Relaxed point defects in Sb2GeTe4 (R-3m)

Each is one defect in a periodic cell, named by the atoms that it adds and removes. Nearby atoms may have rearranged, and its site needn't be the most stable one. Unless it was free, the lattice is the bulk crystal's, which may come from another functional.

Ge in place of one Sb atom (Ge17Sb31Te64, charge -1), relaxed in r2SCAN+rVV10:
112
Lattice="8.5191 -4.9185 -13.7944 0 9.837 -13.7944 8.5191 4.9185 13.7944" pbc="T T T"
Te 8.504 4.923 -22.106
Te 8.53 2.454 -19.275
Te 6.398 6.148 -19.275
Te 10.662 6.147 -19.273
Sb 8.533 -0.004 -17.523
Sb 6.398 3.679 -17.532
Sb 10.672 3.676 -17.535
Sb 4.277 7.367 -17.523
Sb 8.533 7.376 -17.532
Sb 12.79 7.368 -17.521
Te 8.516 -2.459 -15.494
Te 6.387 1.231 -15.499
Te 10.644 1.23 -15.497
Te 4.257 4.918 -15.499
Te 8.515 4.919 -15.507
Te 12.775 4.921 -15.497
Te 2.128 8.608 -15.492
Te 6.387 8.607 -15.497
Te 10.645 8.609 -15.498
Te 14.905 8.609 -15.493
Ge 8.517 -4.917 -13.788
Ge 6.383 -1.223 -13.789
Ge 10.651 -1.224 -13.79
Ge 4.297 2.483 -13.756
Ge 8.517 2.474 -13.783
Ge 12.74 2.483 -13.756
Ge 2.131 6.142 -13.789
Ge 6.401 6.143 -13.782
Ge 10.628 6.145 -13.779
Ge 14.904 6.143 -13.79
Ge 8.517 9.798 -13.756
Te 8.518 0.007 -12.089
Te 6.417 3.707 -12.074
Te 10.619 3.706 -12.073
Te 8.517 7.349 -12.076
Te 4.263 7.377 -12.089
Te 12.771 7.379 -12.089
Sb 6.398 1.282 -10.051
Sb 10.603 1.282 -10.052
Sb 4.285 4.931 -10.055
Sb 12.709 4.935 -10.052
Sb 2.117 8.612 -10.051
Sb 10.608 8.577 -10.052
Sb 14.88 8.614 -10.05
Sb 8.5 -2.438 -10.048
Ge 8.491 4.935 -10.033
Sb 6.387 8.579 -10.049
Te 8.502 2.545 -8.369
Te 6.442 6.112 -8.374
Te 10.565 6.117 -8.368
Te 6.379 -1.213 -8.311
Te 10.629 -1.213 -8.311
Te 4.258 2.473 -8.307
Te 12.751 2.473 -8.307
Te 2.128 6.15 -8.316
Te 14.881 6.152 -8.314
Te 4.251 9.83 -8.313
Te 8.502 9.828 -8.305
Te 12.756 9.833 -8.314
Te 4.273 -0.004 -5.474
Te 8.529 0 -5.483
Te 12.787 -0.002 -5.474
Te 2.14 3.688 -5.474
Te 6.407 3.689 -5.47
Te 10.652 3.693 -5.472
Te 14.917 3.689 -5.475
Te 4.278 7.371 -5.484
Te 8.531 7.368 -5.47
Te 12.789 7.375 -5.482
Te 6.399 11.063 -5.472
Te 10.66 11.063 -5.475
Sb 2.148 1.222 -3.731
Sb 6.415 1.225 -3.729
Sb 10.654 1.227 -3.73
Sb 14.92 1.224 -3.731
Sb 4.285 4.914 -3.73
Sb 8.535 4.91 -3.703
Sb 12.784 4.917 -3.73
Sb 6.405 8.589 -3.728
Sb 10.666 8.589 -3.73
Sb 8.535 12.285 -3.731
Te 4.257 2.459 -1.703
Te 8.519 2.452 -1.695
Te 12.776 2.46 -1.705
Te 6.382 6.153 -1.695
Te 10.654 6.152 -1.696
Te 8.516 9.838 -1.704
Ge 4.265 0.004 0.006
Ge 12.769 0.005 0.006
Ge 6.386 3.689 0.014
Ge 10.65 3.691 0.012
Ge 8.516 7.381 0.013
Te 2.131 1.233 1.708
Te 6.389 1.236 1.708
Te 10.648 1.235 1.711
Te 14.907 1.234 1.708
Te 4.26 4.919 1.709
Te 8.519 4.921 1.713
Te 12.778 4.921 1.709
Te 6.39 8.609 1.708
Te 10.648 8.608 1.708
Te 8.519 12.297 1.707
Sb 4.236 2.47 3.743
Sb 8.497 2.462 3.739
Sb 12.761 2.47 3.742
Sb 6.361 6.166 3.738
Sb 10.637 6.165 3.739
Sb 8.499 9.851 3.742
Te 6.37 3.694 5.486
Te 10.634 3.693 5.485
Te 8.501 7.385 5.485
Te 8.529 4.917 8.319
